Relaxed structures from a DFT study of these cases:
- the reaction ZrH* + F* + H2(g) → ZrH2* + HF(g) at a top Zr atom (originally bonded to already come out onto the surface, 6.4 Å from its site, and has 6 F) on fluorinated monoclinic ZrO2(-111), with 18.0 F per nm²
- the reaction ZrH2* + 2 F* → Zr vacancy + ZrH2F2(g) at a top Zr atom (originally bonded to already come out onto the surface, 6.4 Å from its site, and has 6 F) on fluorinated monoclinic ZrO2(-111), with 18.0 F per nm²
- the reaction Zr* + 4 F* → Zr vacancy + ZrF4(g) at a top Zr atom (originally bonded to already come out onto the surface, 6.4 Å from its site, and has 6 F) on fluorinated monoclinic ZrO2(-111), with 18.0 F per nm²
- the reaction Zr* + 4 F* + 2 H2(g) → Zr vacancy + ZrH2F2(g) + 2 HF(g) at a top Zr atom (originally bonded to already come out onto the surface, 6.4 Å from its site, and has 6 F) on fluorinated monoclinic ZrO2(-111), with 18.0 F per nm²
- the reaction ZrH* + F* + SiH4(g) → ZrH2* + SiH3F(g) at a top Zr atom (originally bonded to already come out onto the surface, 6.4 Å from its site, and has 6 F) on fluorinated monoclinic ZrO2(-111), with 18.0 F per nm²
- the reaction Zr* + 4 F* + 2 SiH4(g) → Zr vacancy + ZrH2F2(g) + 2 SiH3F(g) at a top Zr atom (originally bonded to already come out onto the surface, 6.4 Å from its site, and has 6 F) on fluorinated monoclinic ZrO2(-111), with 18.0 F per nm²
- a top Zr atom (originally bonded to already come out onto the surface, 6.4 Å from its site, and has 6 F) carrying 1 H (the surface has 1 F fewer) on fluorinated monoclinic ZrO2(-111), with 18.0 F per nm²
- a top Zr atom (originally bonded to already come out onto the surface, 6.4 Å from its site, and has 6 F) carrying 2 H (the surface has 2 F fewer) on fluorinated monoclinic ZrO2(-111), with 18.0 F per nm²

They can include metastable forms and reference structures, such as a clean host or a free molecule. Learned potentials proposed many of the starting structures, and made any amorphous part.

A slab (F46H2O48Zr36), relaxed in r2SCAN+rVV10 with the first 48 atoms held:
132
Lattice="11.9703 0 0 -4.9808 11.1149 0 0 0 30" pbc="T T F"
F 9.416 1.998 6.005
F 3.769 5.708 6.004
F -1.879 9.416 6
F 6.556 1.361 6.582
F 0.907 5.067 6.582
F 7.224 8.771 6.582
F 2.499 2.951 6.812
F 8.819 6.657 6.812
F 3.168 10.36 6.813
F -0.054 2.424 6.918
F 6.268 6.127 6.92
F 0.618 9.832 6.919
F 1.662 0.015 7.116
F 7.983 3.722 7.116
F 2.332 7.427 7.116
F 10.669 0.321 7.457
F 5.018 4.027 7.457
F -0.633 7.733 7.457
Zr 9.733 2.516 7.792
Zr 4.082 6.221 7.793
Zr -1.568 9.925 7.79
O 4.276 0.652 7.855
O -1.375 4.358 7.854
O 4.945 8.062 7.856
Zr 6.382 0.217 8.083
Zr 0.73 3.923 8.081
Zr 7.05 7.628 8.082
Zr 3.832 2.529 8.253
Zr -1.818 6.235 8.253
Zr 4.502 9.94 8.254
F 8.421 0.907 8.529
F 2.77 4.612 8.528
F -2.88 8.319 8.529
Zr 0.496 0.382 8.725
Zr 6.815 4.087 8.724
Zr 1.165 7.793 8.724
F 1.828 2.098 8.913
F 8.149 5.802 8.914
F 2.499 9.507 8.915
O 5.924 2.207 8.965
O 0.273 5.912 8.964
O 6.593 9.617 8.966
O -0.662 2.122 9.224
O 5.658 5.827 9.225
O 0.008 9.533 9.225
O 8.57 3.279 9.473
O 2.92 6.984 9.473
O -2.73 10.69 9.473
O 3.836 2.946 10.204
O -1.81 6.664 10.206
O 4.533 10.413 10.19
O 6.658 0.23 10.527
O 1.023 3.936 10.535
O 7.328 7.642 10.555
O 0.234 0.307 10.825
O 6.544 4.007 10.814
O 0.902 7.703 10.844
Zr 5.571 2.016 11.123
Zr -0.109 5.746 11.157
Zr 6.205 9.442 11.16
O 4.257 0.457 11.316
Zr -0.271 2.356 11.278
O -1.387 4.156 11.265
O 4.903 7.868 11.273
Zr 0.388 9.771 11.345
Zr 6.036 6.077 11.365
Zr 8.598 3.553 11.475
Zr 2.96 7.249 11.537
Zr -2.689 10.96 11.542
O 9.78 1.768 11.631
O 4.064 5.434 11.607
O -1.591 9.148 11.55
Zr 8.453 0.178 11.776
Zr 2.774 3.852 11.792
Zr -2.864 7.573 11.79
O 2.472 9.328 12.041
O 1.72 1.903 12.149
O 8.093 5.587 12.071
O 7.386 1.993 12.293
O 1.645 5.669 12.405
O -3.975 9.392 12.371
O 4.497 2.905 12.659
O -1.141 6.649 12.708
O 5.13 10.313 12.677
F -0.223 2.811 13.422
O 6.071 6.469 13.422
O 0.415 9.938 13.413
F 9.266 3.946 13.542
O 2.738 0.04 13.641
O 3.261 7.449 13.658
O 8.061 0.053 13.935
O 2.455 3.706 13.943
O 6.637 3.8 14.014
O -3.251 7.432 13.957
O 0.163 0.22 14.147
Zr 2.198 9.241 14.14
Zr 7.713 5.5 14.189
F 5.631 1.233 14.342
Zr 1.556 1.687 14.291
F 0.815 7.468 14.446
F 6.243 8.85 14.527
Zr 4.672 3.431 14.587
F -0.133 5.092 14.556
Zr -3.651 9.537 14.648
Zr 2.115 5.682 14.668
Zr -1.294 7.083 14.744
Zr 5.208 10.96 14.691
O 9.692 1.818 14.902
Zr 7.588 2.026 14.853
O 4.17 5.297 15.02
O -1.6 9.037 15.069
Zr 4.918 7.227 15.21
Zr -0.685 10.82 15.152
H -2.44 5.476 15.269
F 3.988 9.291 15.338
F 3.449 1.885 15.361
Zr -1.445 3.6 15.387
H 8.465 3.726 15.682
F 0.355 2.515 15.78
F 6.72 6.114 15.831
F 1.142 9.815 15.782
F 1.999 0.045 15.892
F 2.845 7.171 15.996
F 5.887 2.875 16.132
F 1.664 4.855 16.319
F 8.018 8.669 16.31
F 7.604 0.995 16.44
F -0.77 6.665 16.537
F 5.888 10.737 16.458
F 4.458 0.128 16.98
F 5.2 7.678 17.008
F -1.529 3.797 17.235

A slab (F46H2O48Zr36), relaxed in r2SCAN+rVV10 with the first 48 atoms held:
132
Lattice="11.9703 0 0 -4.9808 11.1149 0 0 0 30" pbc="T T F"
F 9.416 1.998 6.005
F 3.769 5.708 6.004
F -1.879 9.416 6
F 6.556 1.361 6.582
F 0.907 5.067 6.582
F 7.224 8.771 6.582
F 2.499 2.951 6.812
F 8.819 6.657 6.812
F 3.168 10.36 6.813
F -0.054 2.424 6.918
F 6.268 6.127 6.92
F 0.618 9.832 6.919
F 1.662 0.015 7.116
F 7.983 3.722 7.116
F 2.332 7.427 7.116
F 10.669 0.321 7.457
F 5.018 4.027 7.457
F -0.633 7.733 7.457
Zr 9.733 2.516 7.792
Zr 4.082 6.221 7.793
Zr -1.568 9.925 7.79
O 4.276 0.652 7.855
O -1.375 4.358 7.854
O 4.945 8.062 7.856
Zr 6.382 0.217 8.083
Zr 0.73 3.923 8.081
Zr 7.05 7.628 8.082
Zr 3.832 2.529 8.253
Zr -1.818 6.235 8.253
Zr 4.502 9.94 8.254
F 8.421 0.907 8.529
F 2.77 4.612 8.528
F -2.88 8.319 8.529
Zr 0.496 0.382 8.725
Zr 6.815 4.087 8.724
Zr 1.165 7.793 8.724
F 1.828 2.098 8.913
F 8.149 5.802 8.914
F 2.499 9.507 8.915
O 5.924 2.207 8.965
O 0.273 5.912 8.964
O 6.593 9.617 8.966
O -0.662 2.122 9.224
O 5.658 5.827 9.225
O 0.008 9.533 9.225
O 8.57 3.279 9.473
O 2.92 6.984 9.473
O -2.73 10.69 9.473
O 3.837 2.942 10.208
O -1.812 6.654 10.207
O 4.532 10.415 10.188
O 6.663 0.236 10.534
O 1.016 3.932 10.534
O 7.326 7.643 10.543
O 0.233 0.308 10.822
O 6.545 4.006 10.813
O 0.898 7.697 10.846
Zr 5.572 2.019 11.13
Zr 6.204 9.44 11.149
Zr -0.109 5.743 11.161
O 4.259 0.461 11.317
Zr -0.267 2.352 11.278
O -1.39 4.155 11.304
Zr 6.026 6.079 11.34
O 4.899 7.868 11.258
Zr 0.39 9.773 11.346
Zr 8.6 3.552 11.486
Zr 2.957 7.244 11.54
O -1.589 9.148 11.549
Zr -2.688 10.962 11.538
O 9.777 1.768 11.622
O 4.059 5.432 11.591
Zr 8.452 0.177 11.78
Zr 2.777 3.847 11.8
Zr -2.864 7.579 11.783
O 2.467 9.32 12.034
O 1.734 1.894 12.141
O 8.071 5.596 12.068
O 7.388 2.003 12.311
O 1.645 5.652 12.404
O -3.979 9.395 12.357
O 4.522 2.933 12.674
O -1.15 6.647 12.712
O 5.132 10.301 12.669
F -0.188 2.783 13.412
O 6.03 6.468 13.411
O 0.413 9.955 13.407
O 2.736 0.038 13.639
F 9.212 3.992 13.608
O 3.275 7.447 13.654
O 8.054 0.02 13.923
O 2.45 3.691 13.942
O -3.253 7.453 13.932
O 6.658 3.812 14.104
Zr 2.188 9.226 14.136
O 0.166 0.198 14.151
Zr 7.655 5.564 14.169
F 5.624 1.231 14.336
Zr 1.555 1.673 14.293
F 0.817 7.46 14.29
F 6.227 8.829 14.542
Zr 4.677 3.43 14.614
F -0.156 5.06 14.575
Zr -3.652 9.531 14.637
Zr 2.072 5.656 14.681
Zr -1.259 7.111 14.741
Zr 5.204 10.916 14.682
O 9.709 1.771 14.786
Zr 7.594 1.988 14.875
O 4.14 5.294 15.041
O -1.599 9.041 15.056
Zr 4.868 7.224 15.226
Zr -0.683 10.826 15.152
F 3.444 1.881 15.364
Zr -1.462 3.509 15.38
F 3.962 9.277 15.362
F 9.478 5.535 15.483
F 0.326 2.465 15.808
F 6.678 6.165 15.833
F 1.111 9.765 15.776
F 2.011 0.032 15.893
H 8.55 3.437 15.87
F 2.751 7.176 15.973
F 5.864 2.816 16.16
F 1.685 4.77 16.317
F 8.026 8.658 16.301
F 7.634 0.898 16.423
F -0.439 6.832 16.453
F 5.882 10.734 16.458
F 4.477 0.135 16.978
F 5.09 7.635 17.042
H 10.305 3.572 17.182
